Relaxed structures from a DFT study of these cases:
- solid Ga(C2H6Se)Cl3 (C2H6Se has SMILES C[Se]C); molecular crystal, 4 formula units per primitive cell
- gaseous Ga(C2H6Se)Cl3 (C2H6Se has SMILES C[Se]C); 4 formula units per primitive cell

They can include metastable forms, forms that only their symmetry keeps from distorting, and reference structures, such as a clean host or a free molecule. Many lattices were held, and may come from another functional.

The crystal (Ga(C2H6Se)Cl3), relaxed in rev-vdW-DF2 with the lattice free:
{"group": "Pbcm", "cell": {"a": 6.185, "b": 12.621, "c": 10.369}, "sites": [["C", "8e", 0.3453, 0.6423, 0.6096], ["Cl", "4d", 0.3023, 0.5745, 0.25], ["Cl", "8e", 0.1841, 0.1236, 0.0735], ["Ga", "4d", 0.0506, 0.0544, 0.25], ["H", "8e", 0.2554, 0.6369, 0.5188], ["H", "8e", 0.4295, 0.7185, 0.6192], ["H", "8e", 0.4563, 0.5753, 0.621], ["Se", "4d", 0.1311, 0.6395, 0.75]]}

A free molecule (2 C, 3 Cl, 1 Ga, 6 H and 1 Se atoms), relaxed in rev-vdW-DF2:
13
pbc="F F F"
H 1.746 0.129 1.932
H 1.851 1.528 0.795
H 1.885 -0.142 0.139
H -0.481 -1.692 1.925
H -1.867 -1.514 0.783
H -0.235 -1.876 0.132
Cl -1.549 -0.975 -2.429
Cl 1.273 1.333 -2.42
Cl -2.111 2.588 -1.783
Se -0.469 0.57 0.805
C 1.492 0.502 0.933
C -0.791 -1.366 0.926
Ga -0.744 0.916 -1.738

A free molecule (2 C, 3 Cl, 1 Ga, 6 H and 1 Se atoms), relaxed in rev-vdW-DF2:
13
pbc="F F F"
H 2.14 -1.462 -0.245
H 2.105 -0.044 -1.36
H 0.677 -1.142 -1.274
H -1.067 -1.303 0.742
H 0.188 -1.642 2.012
H -1.029 -0.333 2.261
Cl -1.982 -0.032 -1.718
Cl 0.256 2.845 -2.005
Cl -2.164 2.622 0.791
Se 0.773 0.447 0.704
C 1.509 -0.699 -0.714
C -0.428 -0.878 1.524
Ga -0.979 1.621 -0.718
